Relaxed structures from a DFT study of these cases:
- methoxo(methyl)bis(methylcyclopentadienyl)hafnium adsorbed on a full inhibitor layer of butanal (bound by butanal → C4H8O*; 0.9 per nm²) on amorphous Si3N4 with 4.3 NH2 and 4.3 NH per nm²
- the reaction N-H* + Hf(MeCp)2Me(OMe) → N-Hf(MeCp)2(OMe)* + CH4 (Hf(MeCp)2Me(OMe) = methoxo(methyl)bis(methylcyclopentadienyl)hafnium) at a full inhibitor layer of butanal (bound by butanal → C4H8O*; 0.9 per nm²) on amorphous Si3N4 with 4.3 NH2 and 4.3 NH per nm²
- the reaction N-H* + Hf(MeCp)2Me(OMe) → N-Hf(MeCp)2Me* + MeOH (Hf(MeCp)2Me(OMe) = methoxo(methyl)bis(methylcyclopentadienyl)hafnium) at a full inhibitor layer of butanal (bound by butanal → C4H8O*; 0.9 per nm²) on amorphous Si3N4 with 4.3 NH2 and 4.3 NH per nm²
- the reaction N-[C4H8O]* + Hf(MeCp)2Me(OMe) → N-Hf(MeCp)2(OMe)* + [C4H8O]Me* (Hf(MeCp)2Me(OMe) = methoxo(methyl)bis(methylcyclopentadienyl)hafnium) at a full inhibitor layer of butanal (bound by butanal → C4H8O*; 0.9 per nm²) on amorphous Si3N4 with 4.3 NH2 and 4.3 NH per nm²

They can include metastable forms and reference structures, such as a clean host or a free molecule. Learned potentials proposed many of the starting structures, and made any amorphous part.

A slab (C17H52HfN46O2Si31), relaxed in r2SCAN+rVV10 with the first 39 atoms held:
149
Lattice="10.7284 0 0 0.5929 10.8538 0 0 0 27.5" pbc="T T F"
H 2.188 4.547 6
H 5.754 2.33 6.18
H 10.494 4.261 6.169
H 3.997 7.335 6.398
H 6.981 8.052 6.417
H 3.483 2.948 6.589
H 6.258 10.457 6.727
H 5.228 4.859 6.786
Si 1.007 4.577 6.898
H 1.956 8.568 7.009
H 10.335 1.802 7.178
N 3.734 6.919 7.282
Si 5.192 1.868 7.478
N 3.711 2.662 7.536
N 8.811 6.255 7.483
H 2.967 10.382 7.474
N 5.474 0.144 7.553
H 8.732 0.884 7.605
H 11.187 8.916 7.608
N 0.959 6.191 7.706
Si 7.428 7.49 7.714
N 8.138 0.096 7.828
Si 4.791 5.75 7.882
Si 2.231 7.385 7.867
N 10.335 8.554 8.019
N 1.193 3.546 8.275
Si 10.277 6.88 8.401
N 3.258 10.443 8.433
Si 10.619 2.415 8.501
N 6.178 6.616 8.522
Si 6.697 0.455 8.707
N 6.376 2.136 8.839
Si 2.889 3.427 8.774
Si 9.291 9.658 8.783
Si 8.696 4.95 8.914
N 7.897 8.588 8.904
N 9.094 3.269 8.985
N 3.942 4.813 9.137
N 2.371 7.853 9.543
Si 2.236 0.801 9.607
N 0.525 1.121 9.588
Si 3.461 9.264 9.634
Si 7.494 3.03 9.849
N 9.791 6.001 9.793
N 7.275 4.748 9.891
N 4.975 8.67 9.939
N 3.065 2.267 10.006
Si 6.618 8.945 9.981
Si 6.387 6.186 10.204
N 7.12 10.541 10.318
N 9.716 10.472 10.324
Si 3.898 5.081 10.823
N 3.333 10.554 10.812
Si 10.55 0.233 11
Si 2.001 7.1 11.133
N 6.845 7.648 11.14
N 4.977 6.268 11.198
N 2.294 5.362 11.306
N 7.786 2.481 11.476
Si 10.05 5.792 11.45
Si 8.431 10.298 11.459
Si 3.64 2.455 11.635
N 4.629 3.797 11.634
Si 4.839 7.952 11.573
N 10.525 4.152 11.767
N 0.422 7.079 11.834
N 3.133 8.043 12.07
N 0.88 9.7 12.054
N 4.751 1.261 12.177
N 8.878 8.784 12.157
Si 4.349 10.731 12.229
N 10.477 1.412 12.269
Si 9.443 2.823 12.257
Si 1.423 4.265 12.392
H 4.985 4.057 12.549
N 8.711 6.055 12.486
Si 7.834 7.496 12.535
Si 6.447 1.757 12.572
N 2.217 2.725 12.617
Si 10.493 8.503 12.568
N 5.243 9.314 12.633
H 6.207 9.604 12.779
N 7.271 0.265 12.85
Si 2.308 9.321 12.962
H 8.493 5.289 13.116
N 2.391 0.04 13.309
Si 1.259 1.39 13.258
H 7.717 0.071 13.737
H 6.907 3.569 13.81
N 9.117 3.346 13.872
N 6.308 2.758 13.958
N 1.254 4.87 14.012
N 6.935 7.448 13.986
H 0.845 5.79 14.124
H 6.187 8.098 14.183
O 10.344 8.372 14.225
H 9.932 3.819 14.26
H 2.188 7.502 14.397
N 1.956 8.488 14.431
H 8.706 2.719 14.556
H 2.034 4.744 14.642
H 5.783 10.769 14.556
H 7.452 7.223 14.824
N 0.716 1.478 14.87
H 5.443 5.436 14.927
H 3.391 1.85 15.022
H 10.651 2.035 15.135
C 0.709 8.746 15.081
H 0.636 9.829 15.243
C 5.013 0.4 15.501
H 8.022 5.053 15.543
H 1.348 1.298 15.632
C 4.032 1.395 15.761
C 5.815 5.051 15.864
Hf 6.189 2.556 16.041
H 8.011 9.878 16.018
C 7.179 4.871 16.193
H 0.424 6.942 16.181
O 7.996 1.788 16.264
C 0.562 8.008 16.401
C 5.684 0.097 16.701
H 2.495 10.118 16.665
H 9.56 0.631 16.913
H 2.622 7.685 16.927
H 10.364 8.35 16.876
H 6.86 8.918 16.945
C 7.327 9.906 16.869
C 5.045 4.631 16.969
H 3.968 4.659 17.034
C 4.105 1.715 17.129
C 8.966 1.497 17.223
C 1.751 8.201 17.342
H 9.655 2.344 17.361
C 7.24 4.349 17.508
H 3.489 2.432 17.647
C 2.121 9.66 17.583
C 5.154 0.945 17.703
H 7.913 10.064 17.774
H 1.259 10.238 17.93
C 5.926 4.201 18.001
H 8.14 4.097 18.051
H 8.521 1.272 18.203
H 1.52 7.712 18.294
H 2.908 9.748 18.335
H 5.464 0.963 18.738
H 4.593 3.302 19.44
C 5.556 3.811 19.395
H 6.307 3.157 19.841
H 5.484 4.701 20.027
